Relaxed structures: P6222 NbGe2(10-11) on Pca21 ZrO2(100)

2 cells of NbGe2(10-11) on 3 of ZrO2(100), with [1-210] along [010]; the film is strained by +2.2% and −4.8% in the plane and +1.3% along its normal. The learned potential PET-MAD placed the film on the substrate, for up to three pairs of terminations. DFT then relaxed up to 6 Å on each side of the interface, with the rest of the substrate held and the rest of the film rigid, and the same atoms of each slab alone.

The strained slab of P6222 NbGe2(10-11) alone (48 Ge and 24 Nb atoms), relaxed in r2SCAN+rVV10:
72
Lattice="5.0641 0 0 0 15.2562 0 0 0 28" pbc="T T F"
Ge 4.665 3.76 6.935
Ge 2.133 11.389 6.935
Ge 3.138 1.142 7.517
Ge 3.296 5.7 7.505
Ge 0.605 8.77 7.517
Ge 0.764 13.327 7.508
Nb 0.803 6.226 7.682
Nb 3.335 13.855 7.682
Nb 2.004 3.403 8.218
Nb 4.535 11.03 8.218
Nb 0.717 0.392 8.818
Nb 3.249 8.019 8.818
Ge 4.5 2.673 9.311
Ge 1.968 10.301 9.311
Ge 0.722 7.332 9.991
Ge 3.254 14.96 9.991
Ge 0.861 4.801 10.055
Ge 3.393 12.429 10.055
Ge 1.941 1.83 10.631
Ge 4.473 9.458 10.631
Ge 3.318 6.534 11.074
Ge 0.786 14.162 11.074
Nb 3.262 3.972 11.305
Nb 0.73 11.6 11.305
Nb 4.501 1.099 11.85
Nb 1.969 8.727 11.85
Ge 0.766 3.268 12.476
Nb 0.744 5.863 12.475
Ge 3.299 10.897 12.475
Nb 3.276 13.491 12.475
Ge 1.943 0.408 13.052
Ge 4.475 8.036 13.052
Ge 3.229 2.569 13.687
Ge 3.229 5.127 13.674
Ge 0.697 10.197 13.687
Ge 0.697 12.755 13.674
Ge 1.949 7.291 14.305
Ge 4.481 14.919 14.305
Nb 0.724 1.837 14.911
Ge 0.746 4.416 14.87
Nb 3.256 9.465 14.911
Ge 3.278 12.044 14.87
Nb 4.497 6.574 15.513
Nb 1.965 14.202 15.513
Nb 3.257 3.691 16.094
Nb 0.725 11.319 16.094
Ge 3.285 1.109 16.165
Ge 0.753 8.737 16.165
Ge 1.943 5.826 16.737
Ge 4.475 13.454 16.737
Ge 0.691 2.946 17.331
Ge 3.223 10.574 17.331
Ge 0.702 0.362 17.381
Ge 3.234 7.99 17.381
Ge 4.445 5.096 18.044
Ge 1.913 12.724 18.044
Nb 0.719 7.289 18.477
Nb 3.251 14.917 18.477
Ge 3.258 2.222 18.601
Ge 0.726 9.85 18.601
Nb 1.955 4.406 19.148
Nb 4.487 12.034 19.148
Nb 0.724 1.533 19.719
Nb 3.256 9.161 19.719
Ge 3.226 6.597 19.903
Ge 0.694 14.225 19.903
Ge 4.362 3.642 20.494
Ge 1.83 11.271 20.494
Ge 3.201 0.985 20.983
Ge 0.906 6.018 21.027
Ge 0.669 8.613 20.983
Ge 3.438 13.646 21.027

The interface (48 Ge, 24 Nb, 84 O and 42 Zr atoms), relaxed in r2SCAN+rVV10:
198
Lattice="5.0641 0 0 0 15.2562 0 0 0 48" pbc="T T F"
O 0.026 3.837 7.453
O 0.026 8.922 7.453
O 0.026 14.007 7.453
O 2.509 1.144 7.636
O 2.509 6.23 7.636
O 2.509 11.315 7.636
Zr 1.216 2.555 8.403
Zr 1.216 7.64 8.403
Zr 1.216 12.726 8.403
Zr 3.831 5.036 8.559
Zr 3.831 10.122 8.559
Zr 3.831 15.207 8.559
O 2.74 3.485 9.258
O 2.74 8.57 9.258
O 2.74 13.656 9.258
O 0.097 1.267 9.514
O 0.097 6.352 9.514
O 0.097 11.438 9.514
O 0.111 3.8 10.052
O 0.111 8.885 10.052
O 0.111 13.971 10.052
O 2.765 0.863 10.381
O 2.765 5.948 10.381
O 2.765 11.034 10.381
Zr 3.851 2.543 11
Zr 3.851 7.628 11
Zr 3.851 12.714 11
Zr 1.19 5.065 11.287
Zr 1.19 10.15 11.287
Zr 1.19 15.236 11.287
O 2.205 3.311 11.883
O 2.205 8.397 11.883
O 2.205 13.482 11.883
O 4.886 1.264 12.301
O 4.886 6.349 12.301
O 4.886 11.434 12.301
O 4.88 3.803 12.623
O 4.88 8.888 12.623
O 4.88 13.974 12.623
O 2.175 0.709 13.094
O 2.175 5.795 13.094
O 2.175 10.88 13.094
Zr 1.179 2.551 13.63
Zr 1.179 7.636 13.63
Zr 1.179 12.722 13.63
Zr 3.885 0.008 13.954
Zr 3.885 5.094 13.954
Zr 3.885 10.179 13.954
O 2.889 3.252 14.49
O 2.889 8.337 14.49
O 2.889 13.423 14.49
O 0.195 1.272 15.018
O 0.195 6.357 15.018
O 0.195 11.442 15.018
O 0.195 3.814 15.202
O 0.195 8.9 15.202
O 0.195 13.985 15.202
O 2.889 0.709 15.73
O 2.889 5.795 15.73
O 2.889 10.88 15.73
Zr 3.885 2.551 16.266
Zr 3.885 7.636 16.266
Zr 3.885 12.722 16.266
Zr 1.179 0.008 16.59
Zr 1.179 5.094 16.59
Zr 1.179 10.179 16.59
O 2.175 3.252 17.126
O 2.175 8.337 17.126
O 2.175 13.423 17.126
O 4.869 1.272 17.654
O 4.869 6.357 17.654
O 4.869 11.442 17.654
O 4.869 3.814 17.838
O 4.869 8.9 17.838
O 4.869 13.985 17.838
O 2.175 0.709 18.365
O 2.175 5.795 18.365
O 2.175 10.88 18.365
Zr 1.179 2.551 18.902
Zr 1.179 7.636 18.902
Zr 1.179 12.722 18.902
Zr 3.885 0.008 19.226
Zr 3.885 5.094 19.226
Zr 3.885 10.179 19.226
O 2.889 3.252 19.762
O 2.889 8.337 19.762
O 2.889 13.423 19.762
O 0.187 1.257 20.229
O 0.179 6.357 20.254
O 0.202 11.435 20.282
O 0.188 3.804 20.516
O 0.177 8.911 20.499
O 0.204 13.966 20.518
O 2.849 0.759 20.955
O 2.86 5.819 20.985
O 2.889 10.92 21.031
Zr 3.858 2.54 21.538
Zr 3.865 7.638 21.552
Zr 3.915 12.701 21.566
Zr 1.19 0.017 21.844
Zr 1.173 5.107 21.848
Zr 1.202 10.146 21.88
O 2.152 8.342 22.361
O 2.258 3.371 22.498
O 2.419 13.631 22.611
O 4.865 1.221 22.749
O 4.864 6.351 22.837
O 4.955 11.446 22.931
O 4.875 3.787 23.212
O 4.91 8.942 23.19
O 5.013 13.93 23.184
O 2.199 0.867 23.582
O 2.14 5.845 23.624
O 2.258 10.952 23.699
Zr 1.133 2.508 24.227
Zr 1.107 7.548 24.172
Zr 1.21 12.665 24.322
Zr 3.721 15.084 24.313
Zr 3.693 4.9 24.46
Zr 3.962 10.248 24.541
O 2.93 8.418 24.81
O 5.027 1.194 25.223
O 2.51 3.509 25.282
O 2.897 13.374 25.306
O 4.852 6.331 25.449
O 5.057 11.664 25.623
Ge 3.186 7.325 26.27
Ge 0.658 15.007 26.289
Ge 0.478 8.729 26.705
Ge 0.011 3.775 26.812
Ge 2.962 0.843 26.98
Ge 2.406 10.705 26.993
Nb 3.74 13.546 27.269
Nb 1.129 6.218 27.376
Nb 2.435 3.278 27.833
Nb 4.939 10.91 27.987
Ge 3.769 5.394 28.454
Ge 1.316 12.95 28.483
Nb 3.818 8.008 28.647
Nb 1.148 0.26 28.771
Ge 4.914 2.462 28.968
Ge 2.496 10.143 29.357
Ge 1.175 4.664 29.743
Ge 1.231 7.276 29.737
Ge 3.715 14.898 29.69
Ge 3.749 12.35 29.807
Ge 2.433 1.824 30.379
Ge 5.021 9.424 30.459
Ge 3.808 6.518 30.933
Nb 3.793 3.937 31.007
Ge 1.258 14.137 31.002
Nb 1.244 11.584 31.067
Nb 4.979 1.06 31.625
Nb 2.481 8.681 31.667
Nb 1.242 5.82 32.225
Nb 3.774 13.448 32.225
Ge 1.263 3.238 32.266
Ge 3.795 10.866 32.266
Ge 2.458 0.356 32.834
Ge 4.99 7.984 32.834
Ge 3.744 2.518 33.468
Ge 3.745 5.076 33.455
Ge 1.212 10.146 33.468
Ge 1.213 12.704 33.455
Ge 2.465 7.239 34.087
Ge 4.997 14.867 34.087
Nb 1.24 1.785 34.692
Ge 1.261 4.364 34.651
Nb 3.772 9.413 34.692
Ge 3.793 11.992 34.651
Nb 5.007 6.524 35.276
Nb 2.475 14.153 35.276
Ge 3.8 1.048 35.906
Nb 3.781 3.654 35.88
Ge 1.268 8.677 35.906
Nb 1.249 11.282 35.88
Ge 2.441 5.787 36.525
Ge 4.973 13.415 36.525
Ge 1.19 2.898 37.11
Ge 3.722 10.526 37.11
Ge 1.226 0.304 37.165
Ge 3.759 7.932 37.165
Ge 4.942 5.091 37.885
Ge 2.41 12.719 37.885
Ge 3.809 2.231 38.223
Ge 1.277 9.859 38.223
Nb 1.22 7.285 38.264
Nb 3.752 14.913 38.264
Nb 2.457 4.329 38.934
Nb 4.989 11.957 38.934
Nb 1.244 1.458 39.496
Nb 3.776 9.086 39.496
Ge 3.465 6.573 39.755
Ge 0.933 14.201 39.755
Ge 4.994 3.817 40.243
Ge 2.462 11.446 40.243
Ge 3.737 1.457 40.604
Ge 1.205 9.085 40.604

The strained slab of P6222 NbGe2(10-11) alone (48 Ge and 24 Nb atoms), relaxed in r2SCAN+rVV10:
72
Lattice="5.0641 0 0 0 15.2562 0 0 0 28" pbc="T T F"
Ge 3.645 6.18 6.819
Ge 1.113 13.807 6.819
Ge 4.848 3.804 7.254
Ge 2.316 11.432 7.254
Ge 3.286 1.051 7.724
Ge 0.753 8.679 7.723
Nb 1.148 6.165 7.953
Nb 3.68 13.793 7.953
Nb 2.269 3.316 8.531
Nb 4.801 10.944 8.531
Nb 0.996 0.359 9.152
Ge 3.698 5.376 9.198
Nb 3.528 7.987 9.152
Ge 1.166 13.004 9.198
Ge 4.773 2.534 9.581
Ge 2.241 10.162 9.58
Ge 0.998 4.734 10.333
Ge 1.017 7.329 10.291
Ge 3.53 12.362 10.333
Ge 3.549 14.957 10.291
Ge 2.238 1.835 10.941
Ge 4.77 9.463 10.941
Ge 3.601 6.585 11.537
Ge 1.069 14.213 11.537
Nb 3.608 3.975 11.568
Nb 1.076 11.603 11.569
Nb 4.793 1.119 12.171
Nb 2.261 8.747 12.171
Ge 1.07 3.287 12.804
Nb 1.048 5.87 12.763
Ge 3.602 10.915 12.804
Nb 3.58 13.498 12.763
Ge 2.265 0.406 13.372
Ge 4.797 8.034 13.372
Ge 3.55 2.567 14.007
Ge 3.551 5.125 13.993
Ge 1.018 10.195 14.007
Ge 1.019 12.753 13.993
Ge 2.271 7.288 14.625
Ge 4.803 14.917 14.625
Nb 1.046 1.835 15.23
Ge 1.067 4.413 15.19
Nb 3.578 9.463 15.23
Ge 3.599 12.041 15.19
Nb 4.814 6.574 15.814
Nb 2.282 14.202 15.814
Ge 3.606 1.098 16.444
Nb 3.587 3.703 16.418
Ge 1.074 8.726 16.444
Nb 1.055 11.331 16.418
Ge 2.247 5.837 17.063
Ge 4.779 13.464 17.063
Ge 0.996 2.948 17.648
Ge 3.528 10.576 17.648
Ge 1.033 0.353 17.703
Ge 3.565 7.981 17.703
Ge 4.748 5.141 18.423
Ge 2.216 12.769 18.423
Ge 3.616 2.28 18.761
Nb 1.026 7.334 18.802
Ge 1.083 9.908 18.761
Nb 3.558 14.962 18.802
Nb 2.264 4.379 19.472
Nb 4.796 12.007 19.472
Nb 1.05 1.507 20.034
Nb 3.582 9.135 20.034
Ge 3.272 6.622 20.293
Ge 0.74 14.25 20.293
Ge 4.801 3.867 20.782
Ge 2.269 11.495 20.782
Ge 3.544 1.506 21.142
Ge 1.012 9.134 21.142

The interface (48 Ge, 24 Nb, 84 O and 42 Zr atoms), relaxed in r2SCAN+rVV10:
198
Lattice="5.0641 0 0 0 15.2562 0 0 0 48" pbc="T T F"
O 0.026 3.837 7.381
O 0.026 8.922 7.381
O 0.026 14.007 7.381
O 2.509 1.144 7.564
O 2.509 6.23 7.564
O 2.509 11.315 7.564
Zr 1.216 2.555 8.331
Zr 1.216 7.64 8.331
Zr 1.216 12.726 8.331
Zr 3.831 5.036 8.487
Zr 3.831 10.122 8.487
Zr 3.831 15.207 8.487
O 2.74 3.485 9.186
O 2.74 8.57 9.186
O 2.74 13.656 9.186
O 0.097 1.267 9.442
O 0.097 6.352 9.442
O 0.097 11.438 9.442
O 0.111 3.8 9.979
O 0.111 8.885 9.979
O 0.111 13.971 9.979
O 2.765 0.863 10.309
O 2.765 5.948 10.309
O 2.765 11.034 10.309
Zr 3.851 2.543 10.928
Zr 3.851 7.628 10.928
Zr 3.851 12.714 10.928
Zr 1.19 5.065 11.215
Zr 1.19 10.15 11.215
Zr 1.19 15.236 11.215
O 2.205 3.311 11.811
O 2.205 8.397 11.811
O 2.205 13.482 11.811
O 4.886 1.264 12.229
O 4.886 6.349 12.229
O 4.886 11.434 12.229
O 4.88 3.803 12.551
O 4.88 8.888 12.551
O 4.88 13.974 12.551
O 2.175 0.709 13.022
O 2.175 5.795 13.022
O 2.175 10.88 13.022
Zr 1.179 2.551 13.558
Zr 1.179 7.636 13.558
Zr 1.179 12.722 13.558
Zr 3.885 0.008 13.882
Zr 3.885 5.094 13.882
Zr 3.885 10.179 13.882
O 2.889 3.252 14.418
O 2.889 8.337 14.418
O 2.889 13.423 14.418
O 0.195 1.272 14.946
O 0.195 6.357 14.946
O 0.195 11.442 14.946
O 0.195 3.814 15.13
O 0.195 8.9 15.13
O 0.195 13.985 15.13
O 2.889 0.709 15.657
O 2.889 5.795 15.657
O 2.889 10.88 15.657
Zr 3.885 2.551 16.194
Zr 3.885 7.636 16.194
Zr 3.885 12.722 16.194
Zr 1.179 0.008 16.518
Zr 1.179 5.094 16.518
Zr 1.179 10.179 16.518
O 2.175 3.252 17.054
O 2.175 8.337 17.054
O 2.175 13.423 17.054
O 4.869 1.272 17.581
O 4.869 6.357 17.581
O 4.869 11.442 17.581
O 4.869 3.814 17.766
O 4.869 8.9 17.766
O 4.869 13.985 17.766
O 2.175 0.709 18.293
O 2.175 5.795 18.293
O 2.175 10.88 18.293
Zr 1.179 2.551 18.829
Zr 1.179 7.636 18.829
Zr 1.179 12.722 18.829
Zr 3.885 0.008 19.154
Zr 3.885 5.094 19.154
Zr 3.885 10.179 19.154
O 2.889 3.252 19.69
O 2.889 8.337 19.69
O 2.889 13.423 19.69
O 0.182 1.266 20.173
O 0.205 6.339 20.181
O 0.189 11.432 20.159
O 0.168 3.807 20.458
O 0.212 8.882 20.46
O 0.182 13.983 20.465
O 2.864 0.741 20.911
O 2.876 5.851 20.913
O 2.857 10.952 20.879
Zr 3.864 2.524 21.495
Zr 3.936 7.595 21.488
Zr 3.842 12.732 21.482
Zr 1.195 0.018 21.802
Zr 1.214 5.049 21.782
Zr 1.21 10.202 21.773
O 2.213 3.308 22.349
O 2.223 13.554 22.438
O 2.511 8.627 22.524
O 4.895 11.421 22.682
O 4.933 1.285 22.753
O 4.984 6.333 22.788
O 0.038 8.849 23.147
O 4.921 3.843 23.23
O 4.842 13.979 23.178
O 2.322 5.94 23.486
O 2.256 11.134 23.494
O 2.272 0.859 23.556
Zr 1.131 2.456 24.128
Zr 3.733 10.012 24.126
Zr 1.277 7.488 24.24
Zr 1.099 12.699 24.188
Zr 3.906 5.187 24.493
Zr 3.754 15.121 24.496
O 2.714 3.518 24.984
O 0.076 11.125 25.13
O 2.625 8.685 25.189
O 2.348 13.848 25.237
O 0.053 1.133 25.315
O 4.826 6.775 25.344
Ge 4.824 13.616 26.726
Ge 2.196 3.188 26.786
Ge 2.243 5.988 26.772
Ge 4.583 10.765 26.879
Ge 0.778 0.957 27.154
Ge 3.143 8.579 27.151
Ge 4.887 3.877 27.274
Ge 2.233 11.471 27.622
Nb 4.758 6.471 27.685
Nb 2.272 14.056 27.682
Nb 3.498 1.732 28.448
Nb 0.912 9.326 28.515
Nb 2.135 4.611 29.014
Nb 4.71 12.239 29.016
Ge 2.148 7.164 29.118
Ge 4.677 14.799 29.079
Ge 0.82 2.455 29.564
Ge 3.376 10.08 29.617
Ge 4.682 5.274 30.106
Ge 2.153 12.945 30.142
Ge 2.109 0.274 30.188
Ge 4.622 7.852 30.212
Ge 3.393 3.159 30.829
Ge 0.867 10.797 30.859
Ge 2.188 6.03 31.445
Ge 4.73 13.664 31.436
Nb 4.719 0.999 31.474
Nb 2.172 8.625 31.485
Nb 0.873 3.871 32.048
Nb 3.405 11.499 32.048
Ge 2.187 1.715 32.692
Nb 4.698 6.761 32.651
Ge 4.72 9.343 32.692
Nb 2.166 14.389 32.651
Ge 3.382 4.596 33.26
Ge 0.85 12.225 33.26
Ge 4.668 2.435 33.895
Ge 2.137 7.505 33.881
Ge 2.136 10.063 33.895
Ge 4.669 15.133 33.881
Ge 0.857 5.342 34.513
Ge 3.389 12.97 34.513
Ge 2.185 0.589 35.078
Nb 2.164 3.167 35.118
Ge 4.717 8.217 35.078
Nb 4.696 10.796 35.118
Nb 3.412 6.063 35.703
Nb 0.879 13.692 35.703
Nb 4.706 1.3 36.245
Nb 2.174 8.928 36.245
Ge 4.725 3.867 36.484
Ge 2.193 11.495 36.484
Ge 0.835 6.807 36.947
Ge 3.367 14.435 36.947
Ge 2.288 2.132 37.52
Ge 4.82 9.76 37.52
Ge 2.163 4.666 37.573
Ge 4.695 12.294 37.573
Ge 0.86 0.018 38.266
Ge 3.392 7.646 38.266
Nb 4.702 5.345 38.753
Nb 2.17 12.973 38.753
Nb 3.437 0.718 39.332
Nb 0.905 8.346 39.332
Nb 2.214 3.566 39.872
Nb 4.746 11.194 39.872
Ge 4.709 3.059 40.07
Ge 2.038 6.121 40.063
Ge 2.177 10.687 40.07
Ge 4.57 13.749 40.063
Ge 1.004 1.147 40.601
Ge 3.536 8.775 40.601

The strained slab of P6222 NbGe2(10-11) alone (48 Ge and 24 Nb atoms), relaxed in r2SCAN+rVV10:
72
Lattice="5.0641 0 0 0 15.2562 0 0 0 28" pbc="T T F"
Ge 2.355 3.563 6.955
Ge 2.198 6.114 7.011
Ge 4.886 11.191 6.955
Ge 4.73 13.742 7.011
Ge 0.943 1.203 7.554
Ge 3.475 8.831 7.554
Ge 4.704 4.015 8.048
Ge 2.171 11.643 8.048
Nb 4.756 6.563 8.254
Nb 2.224 14.191 8.254
Nb 3.402 1.843 8.823
Nb 0.87 9.472 8.823
Ge 2.231 7.312 9.378
Ge 4.763 14.94 9.378
Nb 2.174 4.721 9.505
Nb 4.706 12.349 9.504
Ge 0.85 2.539 9.934
Ge 3.381 10.167 9.934
Ge 2.151 0.367 10.639
Ge 4.7 5.416 10.611
Ge 4.683 7.995 10.639
Ge 2.168 13.044 10.611
Ge 3.421 3.267 11.269
Ge 0.889 10.895 11.269
Ge 2.232 6.159 11.829
Ge 4.764 13.787 11.829
Nb 4.748 1.118 11.893
Nb 2.216 8.746 11.893
Nb 0.904 3.981 12.482
Nb 3.436 11.609 12.482
Ge 2.219 1.825 13.126
Nb 4.73 6.871 13.085
Ge 4.751 9.453 13.126
Nb 2.197 14.499 13.085
Ge 3.414 4.707 13.694
Ge 0.882 12.335 13.694
Ge 4.7 2.546 14.329
Ge 2.168 7.616 14.316
Ge 2.168 10.174 14.329
Ge 4.7 15.244 14.316
Ge 0.889 5.452 14.947
Ge 3.421 13.08 14.947
Ge 2.217 0.699 15.512
Ge 4.749 8.327 15.512
Nb 2.195 3.278 15.553
Nb 4.727 10.906 15.553
Nb 3.443 6.174 16.138
Nb 0.911 13.802 16.138
Nb 4.738 1.41 16.68
Nb 2.206 9.039 16.68
Ge 4.756 3.977 16.918
Ge 2.224 11.605 16.918
Ge 0.867 6.918 17.381
Ge 3.399 14.546 17.381
Ge 2.32 2.243 17.955
Ge 2.195 4.776 18.007
Ge 4.851 9.871 17.955
Ge 4.727 12.404 18.007
Ge 0.891 0.128 18.7
Ge 3.424 7.756 18.7
Nb 4.734 5.455 19.188
Nb 2.202 13.083 19.188
Nb 3.469 0.829 19.766
Nb 0.937 8.457 19.766
Nb 2.245 3.677 20.307
Nb 4.778 11.305 20.307
Ge 4.741 3.169 20.504
Ge 2.07 6.231 20.498
Ge 2.209 10.797 20.504
Ge 4.602 13.859 20.498
Ge 1.036 1.257 21.035
Ge 3.568 8.885 21.035
